Relaxed surfaces of IGa15As15Cu (Cm)

Miller indices refer to the conventional cell with roughly a = 13.8 Å, b = 8.0 Å, c = 13.2 Å, beta = 90.3°. A slab's termination, or an adsorbate's site, needn't be the most stable one. Unless it was free, the lattice is the bulk crystal's, which may come from another functional.

A (110) slab (30 As, 2 Cu, 30 Ga and 2 I atoms), relaxed in r2SCAN with the first 32 atoms held:
64
Lattice="8.0102 0 0 -0.0307 13.2667 0 0 0 25.9479" pbc="T T F"
As 1.917 2.442 10.567
Ga 1.95 6.631 10.592
As 5.972 9.058 10.649
Ga 1.978 0.011 10.691
As 6.017 2.467 10.666
Ga 5.991 6.578 10.656
As 1.954 9.096 10.653
Ga 5.979 13.255 10.658
Ga 3.903 3.374 11.5
As 3.95 5.804 11.798
As 7.996 5.778 11.819
Ga 3.965 9.884 11.8
Ga 7.961 9.923 11.804
As 3.968 12.366 11.774
As 7.962 12.391 11.808
Ga 0.047 3.309 11.851
Ga 0 0.006 14.097
As 7.87 2.438 14.11
Ga 7.903 6.626 14.135
As 3.948 9.07 14.124
As 7.955 9.092 14.113
Ga 3.975 12.888 14.145
I 4.021 2.427 14.158
Ga 4.007 6.577 14.155
As 5.967 5.725 15.292
As 1.933 5.8 15.273
Ga 1.937 9.88 15.293
Ga 5.959 9.896 15.293
As 1.914 12.362 15.313
As 6.021 12.375 15.332
Ga 1.653 3.369 15.374
Cu 6.198 3.405 15.423
As 4.012 2.655 6.764
I 0.078 2.44 6.869
As 3.974 9.218 6.955
As 7.977 9.211 6.98
Ga 3.986 0.478 7.61
Ga 0.057 6.959 7.719
Ga 3.908 6.977 7.695
Ga 8.001 0 7.757
As 1.994 5.637 8.297
As 5.975 5.787 8.284
Ga 1.981 9.789 8.284
Ga 5.964 9.757 8.287
As 5.86 12.345 8.338
As 2.066 12.35 8.341
Cu 2.394 3.245 8.399
Ga 5.644 3.312 8.373
As 1.943 2.434 17.622
As 5.952 2.378 17.6
Ga 5.951 6.514 17.61
As 1.94 9.021 17.62
As 5.948 9.055 17.628
Ga 1.945 6.465 17.675
Ga 1.941 13.17 17.678
Ga 5.939 13.172 17.719
Ga 4.013 3.635 18.187
Ga 7.878 3.632 18.228
Ga 3.935 10.29 18.21
Ga 7.957 10.288 18.217
As 3.968 5.876 18.93
As 7.935 5.886 18.944
As 3.929 12.516 18.969
As 7.959 12.517 18.962

A (010) slab (45 As, 3 Cu, 45 Ga and 3 I atoms), relaxed in r2SCAN:
96
Lattice="13.2667 0 0 0.0371 13.8545 0 0 0 26.4304" pbc="T T F"
As 2.499 10.538 6.79
As 5.824 8.014 7.048
As 9.162 10.499 7.038
As 12.428 7.923 7.06
Ga 0.346 9.954 7.547
Ga 3.548 8.591 7.612
Ga 10.197 8.458 7.723
Ga 6.915 10.037 7.737
I 2.399 0.077 8.954
As 9.138 0.097 9.006
As 5.842 4.523 9.014
As 12.47 4.501 8.971
Cu 3.272 11.127 8.971
Ga 6.468 6.89 9.139
Ga 13.165 6.852 9.145
As 9.004 6.927 9.199
As 2.416 6.97 9.152
As 12.341 11.386 9.155
As 5.643 11.521 9.172
Ga 9.808 11.58 9.153
Ga 6.919 13.499 9.634
Ga 3.602 4.903 9.685
Ga 10.234 4.894 9.653
Ga 13.202 13.51 9.7
Ga 3.337 8.336 10.976
Ga 9.812 1.07 11.134
Ga 13.218 3.567 11.081
As 2.422 10.546 11.122
As 5.79 1.221 11.171
As 9.065 3.431 11.186
As 2.398 3.522 11.228
Ga 6.581 3.621 11.162
As 5.768 8.094 11.203
Ga 9.845 8.099 11.23
As 12.333 8.065 11.159
Ga 6.578 10.42 11.201
As 9.057 10.413 11.208
As 12.32 1.231 11.258
Ga 13.255 10.343 11.275
Ga 3.344 1.318 11.354
Ga 6.534 0.033 13.215
As 9.021 0.02 13.215
Cu 3.381 4.346 13.215
As 12.356 4.524 13.215
As 5.711 4.599 13.215
Ga 9.869 4.574 13.215
I 2.387 6.892 13.215
Ga 6.526 6.882 13.215
As 9.025 6.907 13.215
Ga 12.829 6.903 13.215
Ga 3.273 11.475 13.215
As 5.745 11.565 13.215
Ga 9.869 11.555 13.215
As 12.354 11.557 13.215
As 2.462 13.84 13.215
Ga 13.249 13.851 13.215
Ga 3.344 1.318 15.076
As 12.32 1.231 15.172
As 9.065 3.431 15.244
As 2.398 3.522 15.203
As 5.768 8.094 15.227
Ga 9.845 8.099 15.2
Ga 13.255 10.343 15.155
Ga 6.578 10.42 15.229
As 9.057 10.413 15.222
Ga 9.812 1.07 15.296
As 5.79 1.221 15.259
Ga 6.581 3.621 15.268
Ga 13.218 3.567 15.349
As 12.333 8.065 15.272
As 2.422 10.546 15.309
Ga 3.337 8.336 15.454
Ga 3.602 4.903 16.746
Ga 13.202 13.51 16.731
Ga 10.234 4.894 16.778
Ga 6.919 13.499 16.796
As 9.004 6.927 17.231
Ga 6.468 6.89 17.291
Ga 13.165 6.852 17.286
As 2.416 6.97 17.278
As 12.341 11.386 17.275
As 5.643 11.521 17.258
Ga 9.808 11.58 17.277
As 9.138 0.097 17.424
As 5.842 4.523 17.416
I 2.399 0.077 17.477
As 12.47 4.501 17.46
Cu 3.272 11.127 17.459
Ga 10.197 8.458 18.708
Ga 6.915 10.037 18.693
Ga 3.548 8.591 18.818
Ga 0.346 9.954 18.883
As 12.428 7.923 19.37
As 5.824 8.014 19.382
As 9.162 10.499 19.392
As 2.499 10.538 19.641

A (110) slab (30 As, 2 Cu, 30 Ga and 2 I atoms), relaxed in r2SCAN with the first 32 atoms held:
64
Lattice="8.0102 0 0 -0.0307 13.2667 0 0 0 26.0923" pbc="T T F"
Ga 4.039 0.015 10.669
I 0.05 2.436 10.731
As 3.899 2.447 10.683
Ga 0.035 6.586 10.728
Ga 3.932 6.635 10.708
As 3.984 9.101 10.686
As 7.987 9.079 10.697
Ga 0.004 12.897 10.718
As 5.972 5.809 11.846
Ga 5.692 3.378 11.947
As 1.996 5.735 11.865
Ga 1.988 9.906 11.866
Ga 5.976 9.889 11.866
As 2.049 12.384 11.905
As 5.953 12.371 11.886
Cu 2.227 3.415 11.996
As 1.917 2.442 14.097
Ga 1.95 6.631 14.122
Ga 1.978 0.011 14.221
As 6.017 2.467 14.195
Ga 5.991 6.578 14.186
As 1.954 9.096 14.183
As 5.972 9.058 14.178
Ga 5.979 13.255 14.187
Ga 3.903 3.374 15.029
As 3.95 5.804 15.327
As 7.996 5.778 15.348
Ga 3.965 9.884 15.329
Ga 7.961 9.923 15.334
As 3.968 12.366 15.304
As 7.962 12.391 15.338
Ga 0.047 3.309 15.381
As 5.96 2.545 6.906
As 2.107 2.552 6.951
As 1.996 9.212 7.011
As 5.991 9.212 7.006
Ga 2.031 0.333 7.747
Ga 6.024 0.335 7.738
Ga 2.015 6.966 7.719
Ga 5.981 6.97 7.725
Ga 0.015 3.297 7.924
As -0.006 5.76 8.336
Ga -0.016 9.769 8.324
Ga 3.996 9.809 8.329
As -0.009 12.347 8.317
As 3.997 12.359 8.343
Ga 4.056 3.203 8.365
As 4.001 5.73 8.36
As 7.826 2.36 17.648
As 3.952 9.01 17.647
As 7.981 9.025 17.632
Ga 3.979 12.845 17.723
Ga -0.01 13.135 17.704
I 4.023 2.46 17.824
Ga 4.044 6.426 17.766
Ga 7.847 6.478 17.756
Ga 1.955 10.256 18.25
Ga 1.577 3.752 18.334
Ga 5.975 10.217 18.277
Cu 6.261 3.873 18.408
As 1.939 5.943 18.999
As 1.96 12.477 19.04
As 6.005 12.46 19.024
As 5.95 6.01 19.159

A (100) slab (30 As, 2 Cu, 30 Ga and 2 I atoms), relaxed in r2SCAN with the first 32 atoms held:
64
Lattice="8.0441 0 0 0 13.2667 0 0 0 25.8944" pbc="T T F"
Ga 2.24 3.347 10.392
Ga 5.804 3.347 10.392
As 2.009 5.777 10.588
As 6.035 5.777 10.588
Ga 2.02 9.857 10.609
Ga 6.025 9.857 10.609
As 2.046 12.339 10.605
As 5.998 12.339 10.605
I 0 2.399 11.827
As 4.022 2.434 11.8
Ga 0 6.549 11.821
Ga 4.022 6.545 11.781
As 0 9.042 11.76
As 4.022 9.025 11.766
Ga 0 12.86 11.802
Ga 4.022 13.223 11.784
As 0 5.693 14.086
As 4.022 5.741 14.097
Ga 0 9.864 14.088
Ga 4.022 9.886 14.067
As 4.022 12.354 14.075
Ga 4.022 3.272 14.161
As 0 12.342 14.166
Cu 0 3.372 14.347
As 1.973 2.401 15.132
As 6.071 2.401 15.132
Ga 1.974 6.589 15.181
Ga 6.07 6.589 15.181
As 2.022 9.055 15.221
As 6.022 9.055 15.221
Ga 2.053 13.236 15.242
Ga 5.991 13.236 15.242
As 4.022 5.766 6.906
As 0 12.487 6.941
As 0 5.821 6.967
As 4.022 12.501 6.991
Cu 4.022 3.566 7.628
Ga 0 3.585 7.701
Ga 0 10.257 7.687
Ga 4.022 10.26 7.689
As 2.066 2.389 8.174
As 5.979 2.389 8.174
Ga 2.068 6.461 8.182
Ga 5.976 6.461 8.182
Ga 1.986 13.149 8.242
Ga 6.058 13.149 8.242
As 2.012 9.011 8.275
As 6.032 9.011 8.275
Ga 1.772 3.207 17.392
Ga 6.272 3.207 17.392
As 1.995 5.698 17.533
As 6.049 5.698 17.533
As 2.037 12.308 17.547
As 6.007 12.308 17.547
Ga 1.972 9.804 17.576
Ga 6.072 9.804 17.576
Ga 0 0.172 18.114
Ga 4.022 6.909 18.14
Ga 0 6.926 18.177
As 4.022 9.16 18.83
As 0 2.452 18.885
As 0 9.149 18.909
I 4.022 2.535 18.952
Ga 4.022 12.788 19.068

A (310) slab (45 As, 3 Cu, 45 Ga and 3 I atoms), relaxed in r2SCAN with the first 32 atoms held:
96
Lattice="13.2667 0 0 0.0185 13.9132 0 0 0 24.6319" pbc="T T F"
As 2.438 0.034 11.145
Ga 6.626 0.01 11.188
As 9.092 0.032 11.246
Ga 9.923 2.341 11.242
As 12.391 2.337 11.249
As 9.079 6.977 11.244
As 5.814 9.303 11.227
Ga 3.384 9.601 11.172
Ga 0.006 0.048 11.28
Ga 3.309 2.294 11.323
As 5.778 2.326 11.267
I 2.436 6.944 11.302
Ga 6.586 6.947 11.297
Ga 12.897 6.957 11.279
Ga 9.894 9.302 11.251
As 12.376 9.327 11.26
Ga 3.384 12.692 12.947
Ga 0.006 3.463 13.241
As 9.092 3.501 13.238
As 2.438 3.587 13.185
Ga 6.626 3.562 13.228
As 5.814 12.795 13.232
Ga 9.894 12.775 13.245
As 12.376 12.754 13.228
As 5.73 5.819 13.261
Ga 9.901 5.818 13.262
As 12.38 5.78 13.33
As 2.471 10.446 13.281
Ga 6.583 10.455 13.264
As 9.063 10.463 13.251
Ga 13.26 10.453 13.267
Cu 3.409 5.69 13.487
I 2.223 13.626 6.622
As 12.435 2.499 7.043
As 2.492 6.917 7.009
As 9.311 13.804 7.041
As 5.76 2.237 7.146
As 9.167 6.886 7.066
As 5.821 9.355 7.082
As 12.497 9.374 7.089
Ga 7.033 0.291 7.701
Ga 13.064 0.319 7.686
Ga 10.158 2.019 7.711
Ga 0.235 7.3 7.73
Ga 6.888 7.31 7.704
Ga 10.214 8.943 7.733
Ga 3.566 8.951 7.79
Ga 3.812 1.406 8.316
Ga 3.415 5.561 8.79
As 5.794 12.75 9.139
As 2.468 3.314 9.219
Ga 6.583 3.366 9.196
Ga 13.249 3.397 9.219
As 9.064 3.525 9.234
As 5.823 5.73 9.213
As 12.393 5.735 9.21
Ga 9.881 5.867 9.185
Ga 0.057 10.35 9.199
Ga 6.603 10.424 9.168
As 9.092 10.483 9.224
As 2.523 10.663 9.158
Ga 9.921 12.811 9.22
Cu 3.414 12.971 9.177
As 12.407 12.669 9.338
As 9.057 0.053 15.231
As 5.772 2.336 15.206
Ga 3.328 2.708 15.234
As 9.082 7.027 15.241
As 2.447 7.065 15.153
As 12.4 9.302 15.247
Ga 9.873 2.392 15.309
As 12.363 2.371 15.256
Ga 6.595 6.965 15.261
As 5.765 9.306 15.28
Ga 9.926 9.346 15.304
I 2.486 13.889 15.33
Ga 12.911 13.904 15.335
Ga 0.018 6.998 15.355
Ga 6.563 13.874 15.399
Ga 3.262 9.357 15.488
Ga 6.822 3.915 16.735
Ga 3.517 5.609 16.693
Ga 0.258 3.909 16.774
Ga 10.174 5.47 16.75
Ga 0.294 10.787 16.823
Ga 6.89 10.901 16.79
Ga 10.149 12.403 16.787
Cu 3.791 12.166 17.079
As 9.09 3.426 17.389
As 2.538 3.485 17.393
As 12.43 5.938 17.415
As 5.803 5.976 17.38
As 9.154 10.322 17.409
As 12.421 12.853 17.449
As 2.479 10.339 17.542
As 5.913 12.938 17.507
